Relaxed structures from a DFT study of the reaction CH* → C* + H* on Al/Sc-terminated Al3Sc(111) precovered with 14.6 N per nm²

They can include metastable forms and reference structures, such as a clean host or a free molecule. Learned potentials proposed many of the starting structures, and made any amorphous part.

A slab (Al48N17Sc16), relaxed in rev-vdW-DF2 with the first 32 atoms held:
81
Lattice="11.5808 0 0 -5.7904 10.0292 0 0 0 22.5" pbc="T T F"
Sc 0 0 6
Al 2.895 0 6
Sc 5.79 0 6
Al 8.686 0 6
Al -1.448 2.507 6
Al 1.448 2.507 6
Al 4.343 2.507 6
Al 7.238 2.507 6
Sc -2.895 5.015 6
Al 0 5.015 6
Sc 2.895 5.015 6
Al 5.79 5.015 6
Al -4.343 7.522 6
Al -1.448 7.522 6
Al 1.448 7.522 6
Al 4.343 7.522 6
Al 1.448 0.836 8.364
Al 4.343 0.836 8.364
Al 7.238 0.836 8.364
Al 10.133 0.836 8.364
Sc 0 3.343 8.364
Al 2.895 3.343 8.364
Sc 5.79 3.343 8.364
Al 8.686 3.343 8.364
Al -1.448 5.85 8.364
Al 1.448 5.85 8.364
Al 4.343 5.85 8.364
Al 7.238 5.85 8.364
Sc -2.895 8.358 8.364
Al 0 8.358 8.364
Sc 2.895 8.358 8.364
Al 5.79 8.358 8.364
Al 1.338 9.276 10.481
Al -0.024 1.633 10.636
Sc 0.004 6.846 10.691
Al 4.488 9.04 10.658
Al -4.383 9.116 10.682
Al -1.613 9.218 10.656
Sc 8.74 1.613 10.843
Al 4.276 4.197 10.849
Al 7.253 4.189 10.774
Al -2.951 6.751 10.788
Al 2.819 6.775 10.887
Al 5.72 1.525 11.032
Sc 2.757 1.677 10.951
Al 1.461 4.37 11.33
Al -1.624 4.471 11.355
Sc 5.803 6.624 11.907
N 1.489 7.927 11.873
N 5.807 4.461 12.009
N 4.407 8.403 12.575
N 9.033 1.079 12.837
Al 2.736 9.191 12.77
N 5.783 1.429 12.983
N 2.429 1.456 13.096
Sc -0.098 9.185 13.077
Al -3.237 9.593 13.108
Sc 11.192 0.296 13.238
N 1.394 4.418 13.343
N -1.694 4.569 13.299
Al 5.922 3.315 13.546
Al 1.165 2.639 13.708
Al -0.125 5.433 13.669
Al 9.585 2.775 13.782
Al 7.459 1.259 13.925
Sc 3.385 4.895 13.885
N 6.076 6.435 13.928
Al 4.096 1.506 14.017
Sc 8.009 5.277 14.145
N -0.396 2.006 14.306
N 7.692 3.099 14.312
Al 4.593 7.543 14.293
N 1.656 9.452 14.311
N -1.752 9.59 14.338
N 4.348 3.257 14.52
N -0.08 7.093 14.49
Al -4.537 7.877 14.725
Al 1.62 7.69 14.828
N 3.102 6.713 14.86
Al -1.655 7.868 15.015
N -3.1 6.899 15.306
